Relaxed point defects in Ba11W4O23 (P1)

Each is one defect in a periodic cell, named by the atoms that it adds and removes. Nearby atoms may have rearranged, and its site needn't be the most stable one. Unless it was free, the lattice is the bulk crystal's, which may come from another functional.

W in place of one O atom (Ba22O45W9, charge +7, atomic moments summing to 0.9 μB), loosely relaxed in r2SCAN:
76
Lattice="-5.9515 -3.6089 -9.8201 -0.0058 -7.1803 9.9291 -12.2808 -0.1284 0.208" pbc="T T T"
Ba -17.96 -3.657 -9.064
Ba -14.95 -4.884 -7.168
Ba -9.023 -4.816 -7.059
O -11.916 -4.748 -6.877
O -5.72 -4.903 -6.716
W -12.108 -3.268 -5.687
W -5.834 -3.334 -5.625
O -7.465 -3.965 -4.915
O -13.449 -4.071 -4.746
O -10.686 -3.922 -4.6
Ba -17.257 -6.739 -4.472
Ba -12.528 -6.541 -4.493
Ba -15.106 -2.015 -4.443
O -4.694 -3.916 -4.34
Ba -8.894 -5.53 -3.477
O -6.928 -7.294 -2.279
Ba -11.789 -3.054 -2.123
O -2.299 -2.524 -2.097
O -13.625 -6.555 -2.039
Ba -6.058 -2.698 -2.04
O -8.96 -3.064 -1.876
O -16.486 -6.868 -1.693
O -11.919 -8.537 -1.565
O -10.55 -6.262 -1.596
Ba -9.181 -8.694 -1.428
W -5.751 -6.791 -1.026
W -12.212 -6.772 -0.918
W -2.784 -1.261 -0.876
W -9.041 -1.426 -0.789
O -6.094 -5.125 -0.472
Ba -15.078 -4.793 -0.497
O -12.426 -4.973 -0.301
O -4.151 -2.325 -0.008
O -5.511 -7.923 0.337
O -10.384 -2.244 0.341
O -15.027 -10.579 0.368
Ba -9.094 -4.755 0.36
O -7.645 -2.153 0.359
Ba -12.096 -10.487 0.526
O -1.666 -1.75 0.553
O -12.695 -7.452 0.724
O -9.317 -10.241 0.771
O -8.731 -7.518 0.804
Ba -15.127 -8.228 1.716
Ba -5.627 -3.483 1.746
Ba -12.498 -3.688 1.916
W -9.011 -8.804 2.043
O -2.898 -4.951 2.021
O -7.607 -4.98 2.574
O -7.461 -9.6 2.739
O -10.329 -4.937 2.667
Ba -6.224 -7.224 2.923
O -13.299 -9.576 3.015
O -4.609 -9.671 3.099
O -10.493 -9.477 3.062
Ba -11.754 -7.096 3.193
O -8.934 -7.235 3.424
O -3.613 -6.769 3.789
W -8.927 -5.235 3.922
W -2.874 -5.052 3.939
O -3.979 -3.565 4.105
O -13.322 -4.939 4.224
O -8.941 -3.396 4.384
O -6.124 -8.824 5.174
O -7.519 -5.561 5.203
O -12.2 -8.813 5.318
O -10.244 -5.671 5.306
Ba -8.985 -8.802 5.618
O -2.922 -5.336 5.802
Ba -5.414 -6.535 6.205
Ba -12.458 -6.52 6.623
Ba -8.774 -5.498 7.595
O -10.415 -7.861 7.987
O -7.658 -7.842 7.988
O -4.228 -7.644 8.132
O -1.535 -7.149 8.482

W in place of one O atom (Ba22O45W9, charge -1, atomic moments summing to 0.5 μB), loosely relaxed in r2SCAN:
76
Lattice="-5.9515 -3.6089 -9.8201 -0.0058 -7.1803 9.9291 -12.2808 -0.1284 0.208" pbc="T T T"
Ba -17.897 -3.764 -9.016
Ba -9.065 -4.446 -7.143
O -7.028 -2.817 -7.11
Ba -14.945 -4.865 -6.98
O -12.072 -4.757 -6.871
O -4.321 -2.535 -6.672
O -5.433 -4.967 -6.632
W -5.805 -3.301 -5.703
W -12.011 -3.235 -5.685
O -14.896 -6.816 -5.227
O -7.268 -4.119 -4.729
O -13.336 -4.06 -4.57
O -10.611 -4.064 -4.603
Ba -12.398 -6.483 -4.452
O -4.613 -3.786 -4.251
Ba -14.95 -2.057 -4.258
Ba -8.985 -1.767 -4.349
Ba -17.248 -6.565 -4.192
Ba -8.825 -5.859 -3.68
O -6.76 -7.326 -2.395
Ba -5.997 -2.763 -2.194
O -13.365 -6.538 -2.073
Ba -11.666 -3.403 -2.136
Ba -14.573 -8.929 -1.992
O -10.316 -0.899 -1.983
O -10.651 -6.111 -1.947
O -8.815 -3.136 -1.764
O -14.191 -2.663 -1.789
O -16.483 -7.107 -1.559
O -11.707 -8.623 -1.539
Ba -9.031 -8.594 -0.959
W -5.868 -6.822 -0.879
Ba -15.05 -4.943 -0.858
W -12.01 -6.867 -0.762
W -2.824 -1.277 -0.85
O -5.58 -5.025 -0.666
W -8.968 -1.491 -0.744
O -4.111 -2.561 -0.262
O -12.292 -5.079 -0.091
O -7.485 -6.692 0.105
O -5.326 -8.121 0.333
O -9.643 -10.741 0.367
O -15.086 -10.627 0.384
O -13.285 -7.691 0.416
O -10.341 -2.294 0.377
O -7.602 -2.1 0.449
Ba -9.337 -4.836 0.496
Ba -12.212 -10.321 0.632
O -10.654 -7.172 0.563
O -1.684 -1.756 0.631
O -2.69 -4.967 1.503
Ba -5.796 -3.475 1.581
Ba -15.305 -8.151 1.919
Ba -12.634 -3.672 2.027
Ba -6.861 -7.415 2.622
O -7.786 -4.821 2.708
Ba -11.618 -7.234 2.959
O -10.497 -4.775 2.993
O -13.393 -9.556 3.178
O -10.658 -9.609 3.173
W -3.401 -4.9 3.213
O -4.655 -6.292 3.37
O -9.113 -6.975 3.801
O -4.109 -3.23 3.775
W -9.007 -5.096 4.176
W -1.924 -5.315 4.825
O -6.222 -8.806 5.104
O -11.996 -8.864 5.43
O -7.531 -5.364 5.379
O -10.233 -5.385 5.662
Ba -5.354 -6.503 6.087
O -3.041 -5.138 6.271
Ba -12.117 -6.686 6.958
O -3.983 -8.049 7.597
O -7.614 -7.845 8.066
O -1.508 -7.09 8.617

W in place of one O atom (Ba22O45W9, charge -3, atomic moments summing to 0.6 μB), loosely relaxed in r2SCAN:
76
Lattice="-5.9515 -3.6089 -9.8201 -0.0058 -7.1803 9.9291 -12.2808 -0.1284 0.208" pbc="T T T"
O -9.645 -3.573 -9.548
Ba -17.89 -3.779 -9.035
Ba -9.069 -4.497 -7.131
O -7.035 -2.844 -7.124
Ba -14.932 -4.871 -6.994
O -12.068 -4.77 -6.895
O -4.32 -2.544 -6.67
O -17.702 -5.105 -6.428
W -5.807 -3.316 -5.705
W -11.999 -3.234 -5.696
O -14.878 -6.804 -5.217
O -7.287 -4.113 -4.743
O -13.324 -4.07 -4.579
O -10.599 -4.096 -4.606
Ba -12.372 -6.483 -4.461
Ba -8.987 -1.79 -4.354
O -4.635 -3.801 -4.25
Ba -14.93 -2.051 -4.268
Ba -17.276 -6.606 -4.198
Ba -8.816 -5.915 -3.719
O -6.767 -7.298 -2.353
Ba -5.999 -2.752 -2.189
O -13.347 -6.536 -2.081
Ba -11.65 -3.402 -2.146
Ba -14.56 -8.932 -1.995
O -10.632 -6.108 -1.925
O -8.821 -3.129 -1.785
O -14.179 -2.663 -1.787
O -11.688 -8.625 -1.527
O -16.464 -7.102 -1.549
Ba -9.012 -8.574 -0.895
W -5.849 -6.805 -0.862
W -2.819 -1.276 -0.851
W -12.001 -6.869 -0.757
Ba -15.033 -4.945 -0.849
W -8.975 -1.477 -0.763
O -5.557 -5.003 -0.672
O -4.11 -2.566 -0.267
O -12.289 -5.073 -0.1
O -7.474 -6.644 0.132
O -5.342 -8.134 0.339
O -15.072 -10.627 0.391
O -13.296 -7.691 0.401
O -10.336 -2.288 0.365
O -7.594 -2.113 0.426
Ba -9.343 -4.817 0.507
Ba -12.224 -10.315 0.644
O -10.667 -7.152 0.587
O -1.685 -1.768 0.63
O -2.66 -4.979 1.465
Ba -5.784 -3.51 1.593
Ba -15.311 -8.105 1.948
Ba -12.658 -3.719 2.072
Ba -6.906 -7.437 2.606
O -7.778 -4.818 2.701
Ba -11.666 -7.201 3.021
O -10.466 -4.755 2.998
O -13.391 -9.568 3.166
O -10.637 -9.617 3.177
O -4.767 -6.249 3.22
W -3.41 -4.91 3.199
O -9.117 -6.969 3.834
O -4.157 -3.235 3.778
W -8.989 -5.084 4.189
W -2.046 -5.379 4.873
O -6.223 -8.808 5.093
O -11.971 -8.894 5.439
O -7.484 -5.347 5.377
O -10.181 -5.37 5.688
Ba -5.277 -6.479 6.028
O -3.099 -5.056 6.396
Ba -12.183 -6.651 6.849
O -3.989 -8.064 7.599
O -10.319 -8.042 7.941
O -7.602 -7.837 8.057
O -1.517 -7.085 8.626

W in place of one Ba atom (Ba21O46W9, charge +4), loosely relaxed in r2SCAN:
76
Lattice="-5.9515 -3.6089 -9.8201 -0.0058 -7.1803 9.9291 -12.2808 -0.1284 0.208" pbc="T T T"
Ba -17.862 -3.643 -9.289
O -6.9 -2.776 -7.29
Ba -8.87 -4.293 -7.227
Ba -15.061 -4.893 -6.926
O -11.916 -4.981 -6.762
O -4.257 -2.525 -6.672
O -17.707 -5.083 -6.474
W -11.99 -3.454 -5.78
W -5.776 -3.289 -5.781
O -14.951 -6.903 -5.156
O -7.331 -4.008 -4.881
O -13.231 -4.007 -4.473
O -10.624 -3.826 -4.502
O -4.666 -3.809 -4.309
Ba -14.986 -2.055 -4.252
Ba -17.392 -6.605 -4.223
Ba -12.496 -6.592 -4.164
Ba -8.898 -5.675 -3.726
O -6.901 -6.87 -2.455
Ba -6.05 -2.947 -2.266
Ba -11.779 -3.446 -2.034
Ba -14.858 -8.899 -1.857
O -13.492 -6.498 -1.936
O -10.748 -6.087 -1.926
O -8.925 -3.072 -1.827
O -14.396 -2.77 -1.766
O -16.6 -6.839 -1.687
O -11.815 -8.611 -1.648
Ba -9.033 -8.565 -1.47
W -5.931 -6.706 -0.898
W -3.051 -1.461 -0.846
W -12.031 -6.929 -0.714
W -8.782 -1.6 -0.609
Ba -15 -5.111 -0.498
O -5.672 -4.987 -0.351
O -4.256 -2.564 -0.092
O -9.364 -10.626 0.14
O -7.552 -6.914 0.069
O -12.272 -5.175 0.075
O -5.187 -8.008 0.218
O -15.047 -10.705 0.333
O -10.337 -2.273 0.257
O -13.335 -7.788 0.415
Ba -9.368 -4.996 0.363
O -1.599 -1.658 0.365
Ba -12.046 -10.196 0.547
O -10.672 -7.377 0.505
O -7.485 -2.225 0.468
Ba -5.482 -3.686 1.904
Ba -15.301 -8.147 1.994
Ba -12.702 -3.551 2.054
Ba -6.769 -7.465 2.533
O -14.384 -5.65 2.512
O -7.711 -4.797 2.617
Ba -11.799 -7.15 2.955
O -10.563 -4.71 3.11
O -13.371 -9.694 3.24
O -10.727 -9.595 3.225
O -4.413 -6.048 3.462
O -2.638 -3.347 3.629
O -9.204 -6.883 3.745
W -8.917 -5.051 3.941
W -2.871 -5.167 4.021
O -1.626 -6.188 4.882
O -6.233 -8.784 4.996
Ba -8.939 -8.866 5.549
O -7.891 -5.451 5.478
O -12.185 -8.496 5.566
O -3.771 -4.619 5.606
O -11.199 -5.683 5.999
Ba -5.602 -6.539 6.09
W -12.06 -7.084 6.698
O -4.043 -8.038 7.596
O -1.082 -6.754 7.71
O -10.754 -7.731 7.768
O -7.751 -7.9 7.987
